Relaxed surfaces of Sc4TaN5 (Immm)

Miller indices refer to the conventional cell with roughly a = 3.2 Å, b = 4.5 Å, c = 15.9 Å. A slab's termination, or an adsorbate's site, needn't be the most stable one. Unless it was free, the lattice is the bulk crystal's, which may come from another functional.

A (010) slab with N3Ta beyond the crystal's formula (48 N, 36 Sc and 10 Ta atoms), relaxed in r2SCAN:
94
Lattice="3.1474 0 0 0 31.6427 0 0 0 23.7885" pbc="T T F"
Sc 0 25.429 7.334
N 1.574 27.053 7.378
Sc 0 28.557 7.448
N 1.574 30.245 7.425
N 1.574 1.505 7.454
Sc 0 3.171 7.52
N 1.574 4.718 7.467
Sc 0 6.276 7.522
Sc 0 9.451 7.535
N 1.574 10.986 7.503
Sc 0 12.542 7.547
N 1.574 14.108 7.525
N 1.574 16.851 7.457
N 1.574 24.046 7.506
N 1.574 7.862 7.572
Ta 0 0.051 7.694
Ta 0 15.698 7.696
Ta 1.574 23.721 9.335
Sc 1.574 17.591 9.515
N 0 19.07 9.631
Sc 1.574 20.647 9.634
N 0 22.256 9.585
N 0 25.276 9.558
Sc 1.574 26.903 9.608
N 0 28.504 9.597
N 0 0.021 9.686
Sc 1.574 1.641 9.749
N 0 3.173 9.674
Sc 1.574 4.76 9.718
N 0 6.351 9.696
Ta 1.574 7.869 9.712
N 0 9.389 9.707
Sc 1.574 10.987 9.747
N 0 12.589 9.723
N 0 15.783 9.685
Sc 1.574 30.042 9.71
Sc 1.574 14.11 9.785
N 1.574 17.365 11.803
Sc 0 19.026 11.81
N 1.574 20.629 11.788
Sc 0 22.211 11.833
Sc 0 25.319 11.829
N 1.574 26.898 11.824
Ta 0 0 11.894
N 1.574 1.562 11.915
Sc 0 3.172 11.931
N 1.574 7.874 11.908
Ta 0 15.821 11.894
N 1.574 23.769 11.88
Sc 0 28.47 11.857
N 1.574 30.08 11.874
N 1.574 4.745 11.965
Sc 0 6.323 11.96
Sc 0 9.432 11.956
N 1.574 11.013 12
Sc 0 12.617 11.979
N 1.574 14.278 11.985
Sc 1.574 17.533 14.003
Sc 1.574 20.656 14.042
Sc 1.574 30.002 14.04
Sc 1.574 1.6 14.078
N 0 15.86 14.104
N 0 19.054 14.066
N 0 22.253 14.082
Ta 1.574 23.773 14.076
N 0 25.292 14.093
Sc 1.574 26.882 14.071
N 0 28.469 14.115
N 0 31.622 14.103
N 0 3.139 14.192
Sc 1.574 4.74 14.181
N 0 6.367 14.23
N 0 9.387 14.203
Sc 1.574 10.996 14.155
N 0 12.573 14.157
Sc 1.574 14.052 14.274
Ta 1.574 7.922 14.453
Ta 0 15.945 16.092
Ta 0 31.592 16.094
Sc 0 19.1 16.241
N 1.574 23.781 16.216
Sc 0 3.086 16.34
N 1.574 7.597 16.283
N 1.574 14.792 16.332
N 1.574 17.535 16.263
N 1.574 20.657 16.285
Sc 0 22.192 16.254
Sc 0 25.366 16.266
N 1.574 26.925 16.322
Sc 0 28.472 16.269
N 1.574 30.138 16.334
N 1.574 1.398 16.363
N 1.574 4.59 16.411
Sc 0 6.214 16.454

A (010) slab with N5Sc2Ta beyond the crystal's formula (50 N, 38 Sc and 10 Ta atoms), relaxed in r2SCAN:
98
Lattice="6.2947 0 0 0 15.8214 0 0 0 23.7885" pbc="T T F"
N 1.561 1.396 7.438
N 4.734 1.396 7.438
Sc 0 3.316 7.421
Sc 3.147 6.169 7.369
Sc 0 9.503 7.415
N 1.559 11.109 7.434
N 4.736 11.109 7.434
N 1.579 14.33 7.449
N 4.716 14.33 7.449
Sc 3.147 3.095 7.474
N 1.694 4.584 7.458
N 4.6 4.584 7.458
Sc 3.147 9.573 7.457
Sc 0 12.666 7.494
Sc 3.147 12.675 7.498
N 1.657 8.031 7.588
N 4.638 8.031 7.588
Ta 0 15.814 7.696
Ta 3.147 15.77 7.705
Ta 1.541 7.879 9.501
Ta 4.753 7.879 9.501
N 0 3.193 9.598
Sc 1.549 4.795 9.578
Sc 4.745 4.795 9.578
N 3.147 6.392 9.57
N 0 9.415 9.599
N 3.147 12.639 9.645
N 0 0 9.683
Sc 1.57 1.646 9.713
Sc 4.725 1.646 9.713
N 3.147 3.143 9.656
N 0 6.442 9.739
N 3.147 9.435 9.65
Sc 1.574 11.059 9.672
Sc 4.72 11.059 9.672
N 0 12.639 9.65
Sc 1.571 14.185 9.742
Sc 4.724 14.185 9.742
N 3.147 15.815 9.687
Ta 0 0 11.894
Ta 3.147 0 11.894
N 1.571 1.568 11.878
N 4.724 1.568 11.878
Sc 0 3.197 11.877
Sc 3.147 3.201 11.866
N 1.576 4.775 11.89
N 4.719 4.775 11.89
Sc 0 6.342 11.898
Sc 3.147 6.348 11.899
N 1.586 7.911 11.894
N 4.708 7.911 11.894
Sc 0 9.479 11.891
Sc 3.147 9.474 11.89
N 1.576 11.046 11.898
N 4.719 11.046 11.898
Sc 0 12.624 11.912
Sc 3.147 12.62 11.923
N 1.571 14.254 11.911
N 4.724 14.254 11.911
Sc 1.571 1.636 14.046
Sc 4.724 1.636 14.046
N 0 9.379 14.05
N 0 0 14.106
N 3.147 0.007 14.101
N 0 3.182 14.138
N 3.147 3.183 14.144
Sc 1.574 4.762 14.117
Sc 4.72 4.762 14.117
N 3.147 6.386 14.138
N 3.147 12.678 14.132
Sc 1.57 14.175 14.076
Sc 4.725 14.175 14.076
N 0 6.407 14.189
N 3.147 9.429 14.218
Sc 1.549 11.026 14.21
Sc 4.745 11.026 14.21
N 0 12.629 14.19
Ta 1.541 7.942 14.287
Ta 4.753 7.942 14.287
Ta 0 0.007 16.093
Ta 3.147 0.051 16.084
N 1.657 7.79 16.201
N 4.638 7.79 16.201
N 1.579 1.492 16.339
N 4.716 1.492 16.339
Sc 3.147 3.146 16.291
Sc 0 3.156 16.295
Sc 3.147 6.248 16.331
N 1.694 11.237 16.33
N 4.6 11.237 16.33
Sc 3.147 12.726 16.314
N 1.559 4.712 16.354
N 4.736 4.712 16.354
Sc 0 6.318 16.374
Sc 3.147 9.653 16.419
Sc 0 12.505 16.368
N 1.561 14.425 16.35
N 4.734 14.425 16.35

A (010) slab with N3Ta beyond the crystal's formula (28 N, 20 Sc and 6 Ta atoms), relaxed in r2SCAN:
54
Lattice="3.1474 0 0 0 15.8214 0 0 0 26.0107" pbc="T T F"
N 1.574 1.098 7.413
Sc 0 9.482 7.411
N 1.574 11.061 7.443
N 1.574 14.17 7.44
Sc 0 12.588 7.464
N 1.574 8.093 7.622
Ta 0 15.758 7.614
Sc 1.574 1.784 9.485
Ta 1.574 7.848 9.452
N 0 -0.001 9.607
N 0 12.612 9.635
N 0 3.259 9.678
Sc 1.574 4.812 9.721
N 0 6.397 9.732
N 0 9.382 9.664
Sc 1.574 11.01 9.673
Sc 1.574 14.135 9.681
Ta 0 0.013 11.801
N 1.574 1.525 11.797
Sc 0 3.162 11.862
N 1.574 4.767 11.889
Sc 0 9.467 11.941
N 1.574 11.046 11.893
Sc 0 12.641 11.892
N 1.574 14.29 11.857
Sc 0 6.342 11.959
N 1.574 7.901 12.049
N 0 0.01 13.962
Sc 1.574 1.569 14.052
N 0 3.143 14.122
Sc 1.574 4.749 14.148
Sc 1.574 11.091 14.118
N 0 12.686 14.118
Sc 1.574 14.265 14.07
N 0 6.386 14.214
Ta 1.574 7.897 14.209
N 0 9.442 14.153
N 1.574 1.514 16.279
Sc 0 3.099 16.289
N 1.574 4.651 16.333
Sc 0 9.597 16.33
Sc 0 12.722 16.337
N 1.574 14.35 16.347
N 1.574 7.911 16.403
N 1.574 11.12 16.376
Sc 0 6.126 16.526
Ta 0 0.063 16.558
Ta 1.574 7.974 18.396
N 0 15.639 18.388
Sc 1.574 11.144 18.547
N 0 6.812 18.597
N 0 9.562 18.57
N 0 12.671 18.568
Sc 1.574 14.25 18.599

A (010) slab (20 N, 16 Sc and 4 Ta atoms), relaxed in RPBE:
40
Lattice="3.1792 0 0 0 15.9863 0 0 0 21.6312" pbc="T T F"
N 1.59 1.484 7.421
N 1.59 4.767 7.426
N 1.59 11.219 7.426
N 1.59 14.502 7.421
Sc 0 3.175 7.493
Sc 0 6.37 7.481
N 1.59 7.993 7.515
Sc 0 9.617 7.481
Sc 0 12.811 7.493
Ta 0 0 7.713
N 0 6.427 9.625
N 0 9.56 9.625
N 0 0 9.728
Sc 1.59 1.627 9.75
N 0 3.196 9.665
Sc 1.59 4.8 9.677
Ta 1.59 7.993 9.704
Sc 1.59 11.186 9.677
N 0 12.791 9.665
Sc 1.59 14.359 9.75
Ta 0 0 11.927
Sc 0 6.366 11.882
N 1.59 7.993 11.903
Sc 0 9.62 11.882
N 1.59 1.566 12.006
Sc 0 3.193 11.954
N 1.59 4.798 11.966
N 1.59 11.189 11.966
Sc 0 12.793 11.954
N 1.59 14.42 12.006
Ta 1.59 7.993 13.918
N 0 0 14.116
Sc 1.59 4.818 14.139
Sc 1.59 11.168 14.139
Sc 1.59 1.624 14.151
N 0 3.226 14.205
N 0 6.509 14.211
N 0 9.477 14.211
N 0 12.761 14.205
Sc 1.59 14.363 14.151

A (010) slab with N added as an adsorbate (41 N, 32 Sc and 8 Ta atoms), relaxed in RPBE with the first 40 atoms held:
81
Lattice="6.3583 0 0 0 15.9863 0 0 0 21.6312" pbc="T T F"
N 1.59 1.484 6.171
N 4.769 1.484 6.171
Sc 0 3.175 6.243
Sc 3.179 3.175 6.243
N 1.59 4.767 6.176
N 4.769 4.767 6.176
Sc 0 6.37 6.231
Sc 3.179 6.37 6.231
Sc 0 9.617 6.231
Sc 3.179 9.617 6.231
N 1.59 11.219 6.176
N 4.769 11.219 6.176
Sc 0 12.811 6.243
Sc 3.179 12.811 6.243
N 1.59 14.502 6.171
N 4.769 14.502 6.171
N 1.59 7.993 6.265
N 4.769 7.993 6.265
Ta 0 0 6.463
Ta 3.179 0 6.463
N 0 3.196 8.415
N 3.179 3.196 8.415
Sc 1.59 4.8 8.427
Sc 4.769 4.8 8.427
N 0 6.427 8.375
N 3.179 6.427 8.375
N 0 9.56 8.375
N 3.179 9.56 8.375
Sc 1.59 11.186 8.427
Sc 4.769 11.186 8.427
N 0 12.791 8.415
N 3.179 12.791 8.415
N 0 0 8.478
N 3.179 0 8.478
Sc 1.59 1.627 8.5
Sc 4.769 1.627 8.5
Ta 1.59 7.993 8.454
Ta 4.769 7.993 8.454
Sc 1.59 14.359 8.5
Sc 4.769 14.359 8.5
N 1.59 7.993 10.489
Ta 0.002 0 10.691
Ta 3.177 0 10.691
Sc 0.002 3.209 10.716
Sc 3.178 3.209 10.716
N 1.59 4.808 10.739
N 4.769 4.811 10.718
Sc 0.022 6.397 10.679
Sc 3.158 6.397 10.679
N 4.769 7.993 10.715
Sc 0.022 9.59 10.679
Sc 3.158 9.59 10.679
N 1.59 11.178 10.739
N 4.769 11.176 10.718
Sc 0.002 12.777 10.716
Sc 3.178 12.777 10.716
N 1.59 1.566 10.757
N 4.769 1.567 10.755
N 1.59 14.42 10.757
N 4.769 14.42 10.755
Ta 4.769 7.993 12.741
N 3.18 0 12.851
N 6.357 0 12.851
Sc 1.59 1.631 12.909
Sc 4.769 1.633 12.908
Sc 1.59 4.813 12.932
Sc 4.769 4.833 12.915
N 3.234 6.484 12.937
N 6.303 6.484 12.937
N 3.234 9.502 12.937
N 6.303 9.502 12.937
Sc 1.59 11.173 12.932
Sc 4.769 11.153 12.915
Sc 1.59 14.355 12.909
Sc 4.769 14.353 12.908
N 0.005 3.217 12.954
N 3.175 3.217 12.954
N 0.005 12.77 12.954
N 3.175 12.77 12.954
Ta 1.59 7.993 13.443
N 1.59 7.993 15.189

A (010) slab with N added as an adsorbate (41 N, 32 Sc and 8 Ta atoms), relaxed in RPBE with the first 40 atoms held:
81
Lattice="6.3583 0 0 0 15.9863 0 0 0 21.6312" pbc="T T F"
N 1.59 1.484 6.171
N 4.769 1.484 6.171
Sc 0 3.175 6.243
Sc 3.179 3.175 6.243
N 1.59 4.767 6.176
N 4.769 4.767 6.176
Sc 0 6.37 6.231
Sc 3.179 6.37 6.231
Sc 0 9.617 6.231
Sc 3.179 9.617 6.231
N 1.59 11.219 6.176
N 4.769 11.219 6.176
Sc 0 12.811 6.243
Sc 3.179 12.811 6.243
N 1.59 14.502 6.171
N 4.769 14.502 6.171
N 1.59 7.993 6.265
N 4.769 7.993 6.265
Ta 0 0 6.463
Ta 3.179 0 6.463
N 0 3.196 8.415
N 3.179 3.196 8.415
Sc 1.59 4.8 8.427
Sc 4.769 4.8 8.427
N 0 6.427 8.375
N 3.179 6.427 8.375
N 0 9.56 8.375
N 3.179 9.56 8.375
Sc 1.59 11.186 8.427
Sc 4.769 11.186 8.427
N 0 12.791 8.415
N 3.179 12.791 8.415
N 0 0 8.478
N 3.179 0 8.478
Sc 1.59 1.627 8.5
Sc 4.769 1.627 8.5
Ta 1.59 7.993 8.454
Ta 4.769 7.993 8.454
Sc 1.59 14.359 8.5
Sc 4.769 14.359 8.5
Sc 0 6.36 10.634
Sc 3.179 6.36 10.635
Sc 0 9.626 10.634
Sc 3.179 9.626 10.635
Ta 3.179 0 10.661
Sc 0 3.182 10.715
Sc 3.18 3.185 10.716
N 1.592 4.797 10.722
N 4.767 4.797 10.723
N 1.589 7.993 10.651
N 4.769 7.993 10.651
N 1.592 11.189 10.722
N 4.767 11.189 10.723
Sc 0 12.804 10.715
Sc 3.18 12.801 10.716
Ta 0 0 10.768
N 1.591 1.565 10.757
N 4.767 1.565 10.757
N 1.591 14.421 10.757
N 4.767 14.421 10.757
N 0 0 12.703
Ta 1.592 7.993 12.667
Ta 4.766 7.993 12.667
N 3.179 0 12.86
Sc 1.585 4.828 12.893
Sc 4.775 4.829 12.893
Sc 1.585 11.158 12.893
Sc 4.775 11.157 12.893
Sc 1.604 1.64 12.988
Sc 4.754 1.64 12.988
N 0.001 3.229 12.956
N 3.18 3.199 12.976
N 0 6.505 12.961
N 3.179 6.506 12.966
N 0 9.481 12.961
N 3.179 9.48 12.966
N 0.001 12.757 12.956
N 3.18 12.787 12.976
Sc 1.604 14.345 12.988
Sc 4.754 14.346 12.989
N 6.357 0 14.054

A (010) slab with N added as an adsorbate (41 N, 32 Sc and 8 Ta atoms), relaxed in RPBE with the first 40 atoms held:
81
Lattice="6.3583 0 0 0 15.9863 0 0 0 21.6312" pbc="T T F"
N 1.59 1.484 6.171
N 4.769 1.484 6.171
Sc 0 3.175 6.243
Sc 3.179 3.175 6.243
N 1.59 4.767 6.176
N 4.769 4.767 6.176
Sc 0 6.37 6.231
Sc 3.179 6.37 6.231
Sc 0 9.617 6.231
Sc 3.179 9.617 6.231
N 1.59 11.219 6.176
N 4.769 11.219 6.176
Sc 0 12.811 6.243
Sc 3.179 12.811 6.243
N 1.59 14.502 6.171
N 4.769 14.502 6.171
N 1.59 7.993 6.265
N 4.769 7.993 6.265
Ta 0 0 6.463
Ta 3.179 0 6.463
N 0 3.196 8.415
N 3.179 3.196 8.415
Sc 1.59 4.8 8.427
Sc 4.769 4.8 8.427
N 0 6.427 8.375
N 3.179 6.427 8.375
N 0 9.56 8.375
N 3.179 9.56 8.375
Sc 1.59 11.186 8.427
Sc 4.769 11.186 8.427
N 0 12.791 8.415
N 3.179 12.791 8.415
N 0 0 8.478
N 3.179 0 8.478
Sc 1.59 1.627 8.5
Sc 4.769 1.627 8.5
Ta 1.59 7.993 8.454
Ta 4.769 7.993 8.454
Sc 1.59 14.359 8.5
Sc 4.769 14.359 8.5
Sc 3.179 6.362 10.643
Ta 0 0.001 10.672
Ta 3.179 0.001 10.675
N 1.591 1.563 10.748
N 4.768 1.563 10.748
Sc 0 3.187 10.691
Sc 3.179 3.192 10.703
N 1.594 4.784 10.704
N 4.764 4.784 10.704
Sc 0 6.366 10.651
N 1.596 7.981 10.678
N 4.762 7.981 10.678
Sc 0 9.595 10.668
Sc 3.179 9.602 10.654
N 1.588 11.193 10.728
N 4.77 11.193 10.728
Sc 0 12.801 10.695
Sc 3.179 12.804 10.688
N 1.591 14.425 10.749
N 4.767 14.425 10.749
Ta 1.556 7.972 12.779
Ta 4.803 7.972 12.779
N 0 0.004 12.862
N 3.179 0.003 12.856
Sc 1.59 1.627 12.898
Sc 4.769 1.627 12.898
N 0 3.192 12.942
Sc 1.568 4.795 12.877
Sc 4.79 4.795 12.877
N 0 6.324 12.882
N 3.179 6.548 12.943
N 0 9.691 12.939
Sc 1.612 11.243 12.886
Sc 4.746 11.243 12.886
N 0 12.801 12.948
Sc 1.585 14.392 12.894
Sc 4.774 14.392 12.894
N 3.179 3.201 12.952
N 3.179 9.454 12.958
N 3.179 12.786 12.959
N 0 8.689 14.005

A (010) slab (40 N, 32 Sc and 8 Ta atoms), relaxed in RPBE with the first 40 atoms held:
80
Lattice="6.3583 0 0 0 15.9863 0 0 0 21.6312" pbc="T T F"
N 1.59 1.484 6.171
N 4.769 1.484 6.171
Sc 0 3.175 6.243
Sc 3.179 3.175 6.243
N 1.59 4.767 6.176
N 4.769 4.767 6.176
Sc 0 6.37 6.231
Sc 3.179 6.37 6.231
Sc 0 9.617 6.231
Sc 3.179 9.617 6.231
N 1.59 11.219 6.176
N 4.769 11.219 6.176
Sc 0 12.811 6.243
Sc 3.179 12.811 6.243
N 1.59 14.502 6.171
N 4.769 14.502 6.171
N 1.59 7.993 6.265
N 4.769 7.993 6.265
Ta 0 0 6.463
Ta 3.179 0 6.463
N 0 3.196 8.415
N 3.179 3.196 8.415
Sc 1.59 4.8 8.427
Sc 4.769 4.8 8.427
N 0 6.427 8.375
N 3.179 6.427 8.375
N 0 9.56 8.375
N 3.179 9.56 8.375
Sc 1.59 11.186 8.427
Sc 4.769 11.186 8.427
N 0 12.791 8.415
N 3.179 12.791 8.415
N 0 0 8.478
N 3.179 0 8.478
Sc 1.59 1.627 8.5
Sc 4.769 1.627 8.5
Ta 1.59 7.993 8.454
Ta 4.769 7.993 8.454
Sc 1.59 14.359 8.5
Sc 4.769 14.359 8.5
Sc 0 6.365 10.634
Sc 3.179 6.365 10.634
Sc 0 9.622 10.634
Sc 3.179 9.622 10.634
Ta 0 0 10.681
Ta 3.179 0 10.681
Sc 0 3.193 10.706
Sc 3.179 3.193 10.706
N 1.59 4.798 10.717
N 4.769 4.798 10.717
N 1.59 7.993 10.653
N 4.769 7.993 10.652
N 1.59 11.188 10.717
N 4.769 11.189 10.717
Sc 0 12.793 10.706
Sc 3.179 12.793 10.706
N 1.59 1.566 10.758
N 4.769 1.566 10.758
N 1.59 14.42 10.758
N 4.769 14.42 10.758
Ta 1.59 7.993 12.667
Ta 4.769 7.993 12.667
N 0 0 12.865
N 3.179 0 12.865
Sc 1.59 1.626 12.903
Sc 4.769 1.626 12.903
Sc 1.59 4.821 12.892
Sc 4.769 4.82 12.891
Sc 1.59 11.166 12.892
Sc 4.769 11.166 12.891
Sc 1.59 14.36 12.903
Sc 4.769 14.361 12.903
N 0 3.225 12.957
N 3.179 3.225 12.957
N 0 6.509 12.965
N 3.179 6.509 12.965
N 0 9.477 12.965
N 3.179 9.477 12.965
N 0 12.761 12.957
N 3.179 12.761 12.957

A (010) slab with H added as an adsorbate (1 H, 40 N, 32 Sc and 8 Ta atoms), relaxed in RPBE with the first 40 atoms held:
81
Lattice="6.3583 0 0 0 15.9863 0 0 0 21.6312" pbc="T T F"
N 1.59 1.484 6.171
N 4.769 1.484 6.171
Sc 0 3.175 6.243
Sc 3.179 3.175 6.243
N 1.59 4.767 6.176
N 4.769 4.767 6.176
Sc 0 6.37 6.231
Sc 3.179 6.37 6.231
Sc 0 9.617 6.231
Sc 3.179 9.617 6.231
N 1.59 11.219 6.176
N 4.769 11.219 6.176
Sc 0 12.811 6.243
Sc 3.179 12.811 6.243
N 1.59 14.502 6.171
N 4.769 14.502 6.171
N 1.59 7.993 6.265
N 4.769 7.993 6.265
Ta 0 0 6.463
Ta 3.179 0 6.463
N 0 3.196 8.415
N 3.179 3.196 8.415
Sc 1.59 4.8 8.427
Sc 4.769 4.8 8.427
N 0 6.427 8.375
N 3.179 6.427 8.375
N 0 9.56 8.375
N 3.179 9.56 8.375
Sc 1.59 11.186 8.427
Sc 4.769 11.186 8.427
N 0 12.791 8.415
N 3.179 12.791 8.415
N 0 0 8.478
N 3.179 0 8.478
Sc 1.59 1.627 8.5
Sc 4.769 1.627 8.5
Ta 1.59 7.993 8.454
Ta 4.769 7.993 8.454
Sc 1.59 14.359 8.5
Sc 4.769 14.359 8.5
Sc 0.019 6.386 10.644
Sc 3.16 6.386 10.644
N 1.59 7.993 10.643
Sc 0.019 9.6 10.644
Sc 3.16 9.6 10.644
Ta 3.18 0 10.682
Ta 6.358 0 10.682
Sc 0 3.201 10.707
Sc 3.179 3.201 10.707
N 1.59 4.8 10.723
N 4.769 4.799 10.714
N 4.769 7.993 10.677
N 1.59 11.186 10.723
N 4.769 11.187 10.714
Sc 0 12.786 10.707
Sc 3.179 12.786 10.707
N 1.59 1.566 10.755
N 4.769 1.566 10.756
N 1.59 14.421 10.755
N 4.769 14.42 10.756
Ta 4.769 7.993 12.689
N -0.001 0 12.861
N 3.18 0 12.861
Sc 1.59 1.625 12.902
Sc 4.769 1.627 12.903
Sc 1.59 4.81 12.902
Sc 4.769 4.823 12.877
N 3.198 6.5 12.933
N 6.34 6.5 12.933
Ta 1.59 7.993 12.906
N 3.198 9.486 12.933
N 6.34 9.486 12.933
Sc 1.59 11.176 12.902
Sc 4.769 11.164 12.877
Sc 1.59 14.361 12.902
Sc 4.769 14.359 12.903
N 0.003 3.224 12.953
N 3.176 3.224 12.953
N 0.003 12.763 12.953
N 3.176 12.763 12.953
H 1.59 7.993 14.739

A (010) slab with H added as an adsorbate (1 H, 40 N, 32 Sc and 8 Ta atoms), relaxed in RPBE with the first 40 atoms held:
81
Lattice="6.3583 0 0 0 15.9863 0 0 0 21.6312" pbc="T T F"
N 1.59 1.484 6.171
N 4.769 1.484 6.171
Sc 0 3.175 6.243
Sc 3.179 3.175 6.243
N 1.59 4.767 6.176
N 4.769 4.767 6.176
Sc 0 6.37 6.231
Sc 3.179 6.37 6.231
Sc 0 9.617 6.231
Sc 3.179 9.617 6.231
N 1.59 11.219 6.176
N 4.769 11.219 6.176
Sc 0 12.811 6.243
Sc 3.179 12.811 6.243
N 1.59 14.502 6.171
N 4.769 14.502 6.171
N 1.59 7.993 6.265
N 4.769 7.993 6.265
Ta 0 0 6.463
Ta 3.179 0 6.463
N 0 3.196 8.415
N 3.179 3.196 8.415
Sc 1.59 4.8 8.427
Sc 4.769 4.8 8.427
N 0 6.427 8.375
N 3.179 6.427 8.375
N 0 9.56 8.375
N 3.179 9.56 8.375
Sc 1.59 11.186 8.427
Sc 4.769 11.186 8.427
N 0 12.791 8.415
N 3.179 12.791 8.415
N 0 0 8.478
N 3.179 0 8.478
Sc 1.59 1.627 8.5
Sc 4.769 1.627 8.5
Ta 1.59 7.993 8.454
Ta 4.769 7.993 8.454
Sc 1.59 14.359 8.5
Sc 4.769 14.359 8.5
Sc 0 6.359 10.629
Sc 3.179 6.36 10.63
N 1.588 7.987 10.645
N 4.77 7.987 10.645
Sc 0 9.616 10.632
Sc 3.179 9.604 10.623
Ta 0 0.001 10.676
Ta 3.179 0.005 10.66
Sc 0 3.193 10.7
Sc 3.179 3.193 10.7
N 1.59 4.797 10.713
N 4.769 4.797 10.713
N 1.581 11.195 10.729
N 4.777 11.195 10.729
Sc 0 12.795 10.664
Sc 3.179 12.791 10.705
N 1.59 1.567 10.755
N 4.769 1.567 10.755
N 1.583 14.411 10.762
N 4.776 14.411 10.762
Ta 1.584 7.981 12.662
Ta 4.774 7.981 12.662
N 0 0.003 12.877
N 3.179 0.002 12.888
Sc 1.587 1.647 12.901
Sc 4.772 1.647 12.901
Sc 1.591 4.827 12.887
Sc 4.767 4.827 12.887
Sc 1.637 11.092 12.875
Sc 4.721 11.092 12.875
Sc 1.636 14.429 12.881
Sc 4.722 14.429 12.881
N 0 3.222 12.959
N 3.179 3.223 12.959
N 0 6.498 12.96
N 3.179 6.499 12.969
N 0 9.473 12.972
N 3.179 9.48 12.964
N 3.179 12.763 12.967
N 0 12.758 13.133
H 0 12.766 14.172

A (010) slab with OH added as an adsorbate (1 H, 40 N, 1 O, 32 Sc and 8 Ta atoms), relaxed in RPBE with the first 40 atoms held:
82
Lattice="6.3583 0 0 0 15.9863 0 0 0 21.6312" pbc="T T F"
N 1.59 1.484 6.171
N 4.769 1.484 6.171
Sc 0 3.175 6.243
Sc 3.179 3.175 6.243
N 1.59 4.767 6.176
N 4.769 4.767 6.176
Sc 0 6.37 6.231
Sc 3.179 6.37 6.231
Sc 0 9.617 6.231
Sc 3.179 9.617 6.231
N 1.59 11.219 6.176
N 4.769 11.219 6.176
Sc 0 12.811 6.243
Sc 3.179 12.811 6.243
N 1.59 14.502 6.171
N 4.769 14.502 6.171
N 1.59 7.993 6.265
N 4.769 7.993 6.265
Ta 0 0 6.463
Ta 3.179 0 6.463
N 0 3.196 8.415
N 3.179 3.196 8.415
Sc 1.59 4.8 8.427
Sc 4.769 4.8 8.427
N 0 6.427 8.375
N 3.179 6.427 8.375
N 0 9.56 8.375
N 3.179 9.56 8.375
Sc 1.59 11.186 8.427
Sc 4.769 11.186 8.427
N 0 12.791 8.415
N 3.179 12.791 8.415
N 0 0 8.478
N 3.179 0 8.478
Sc 1.59 1.627 8.5
Sc 4.769 1.627 8.5
Ta 1.59 7.993 8.454
Ta 4.769 7.993 8.454
Sc 1.59 14.359 8.5
Sc 4.769 14.359 8.5
Sc 0.02 6.388 10.645
Sc 3.167 6.382 10.64
Sc 0.014 9.606 10.642
Sc 3.161 9.6 10.64
Ta 3.18 0 10.681
Ta 6.357 0.001 10.681
Sc 0.001 3.198 10.703
Sc 3.18 3.196 10.703
N 1.59 4.798 10.72
N 4.771 4.798 10.712
N 1.591 7.994 10.701
N 4.77 7.994 10.676
N 1.589 11.189 10.721
N 4.767 11.189 10.712
Sc 3.178 12.788 10.705
Sc 6.357 12.79 10.704
N 1.59 1.565 10.754
N 4.769 1.566 10.755
N 1.589 14.421 10.754
N 4.768 14.421 10.755
Ta 4.77 7.995 12.679
N 0 0 12.861
N 3.18 0 12.861
Sc 1.59 1.624 12.9
Sc 4.77 1.627 12.901
Sc 1.593 4.806 12.886
Sc 4.77 4.821 12.871
N 3.207 6.491 12.904
N 6.338 6.496 12.942
N 3.2 9.488 12.926
N 6.328 9.499 12.903
Sc 1.584 11.179 12.893
Sc 4.766 11.165 12.872
Sc 1.589 14.362 12.901
Sc 4.768 14.359 12.902
N 0.004 3.221 12.951
N 3.178 3.223 12.952
Ta 1.603 7.997 12.952
N 0.002 12.765 12.951
N 3.175 12.766 12.951
O 1.623 8.039 14.953
H 0.922 7.575 15.431

A (010) slab with OH added as an adsorbate (1 H, 40 N, 1 O, 32 Sc and 8 Ta atoms), relaxed in RPBE with the first 40 atoms held:
82
Lattice="6.3583 0 0 0 15.9863 0 0 0 21.6312" pbc="T T F"
N 1.59 1.484 6.171
N 4.769 1.484 6.171
Sc 0 3.175 6.243
Sc 3.179 3.175 6.243
N 1.59 4.767 6.176
N 4.769 4.767 6.176
Sc 0 6.37 6.231
Sc 3.179 6.37 6.231
Sc 0 9.617 6.231
Sc 3.179 9.617 6.231
N 1.59 11.219 6.176
N 4.769 11.219 6.176
Sc 0 12.811 6.243
Sc 3.179 12.811 6.243
N 1.59 14.502 6.171
N 4.769 14.502 6.171
N 1.59 7.993 6.265
N 4.769 7.993 6.265
Ta 0 0 6.463
Ta 3.179 0 6.463
N 0 3.196 8.415
N 3.179 3.196 8.415
Sc 1.59 4.8 8.427
Sc 4.769 4.8 8.427
N 0 6.427 8.375
N 3.179 6.427 8.375
N 0 9.56 8.375
N 3.179 9.56 8.375
Sc 1.59 11.186 8.427
Sc 4.769 11.186 8.427
N 0 12.791 8.415
N 3.179 12.791 8.415
N 0 0 8.478
N 3.179 0 8.478
Sc 1.59 1.627 8.5
Sc 4.769 1.627 8.5
Ta 1.59 7.993 8.454
Ta 4.769 7.993 8.454
Sc 1.59 14.359 8.5
Sc 4.769 14.359 8.5
Sc 0 6.362 10.633
Sc 3.179 6.362 10.633
Sc 3.181 9.631 10.635
Sc 6.356 9.631 10.635
Sc 0.001 3.19 10.704
Sc 3.178 3.19 10.704
N 1.59 4.798 10.717
N 4.769 4.798 10.716
N 1.59 7.994 10.655
N 4.769 7.994 10.654
N 1.59 11.19 10.723
N 4.769 11.185 10.714
Sc 0.017 12.818 10.739
Sc 3.162 12.818 10.738
N 1.59 14.445 10.737
Ta 0.017 15.974 10.723
Ta 3.162 15.974 10.723
N 1.59 1.565 10.763
N 4.769 1.56 10.754
N 4.769 14.425 10.773
Ta 1.59 7.988 12.668
Ta 4.769 7.99 12.669
N 3.195 0.016 12.822
N 6.342 0.016 12.822
Sc 1.59 1.622 12.919
Sc 4.769 1.63 12.909
Sc 1.59 4.811 12.892
Sc 4.769 4.813 12.89
Sc 1.59 11.167 12.897
Sc 4.769 11.182 12.893
N 3.195 12.733 12.949
N 6.343 12.733 12.949
Sc 4.769 14.355 12.931
N 0 3.228 12.956
N 3.179 3.228 12.956
N 0 6.508 12.96
N 3.179 6.508 12.96
N 0.001 9.464 12.959
N 3.178 9.464 12.959
Sc 1.59 14.343 13.29
O 1.592 14.582 15.235
H 1.578 14.065 16.048
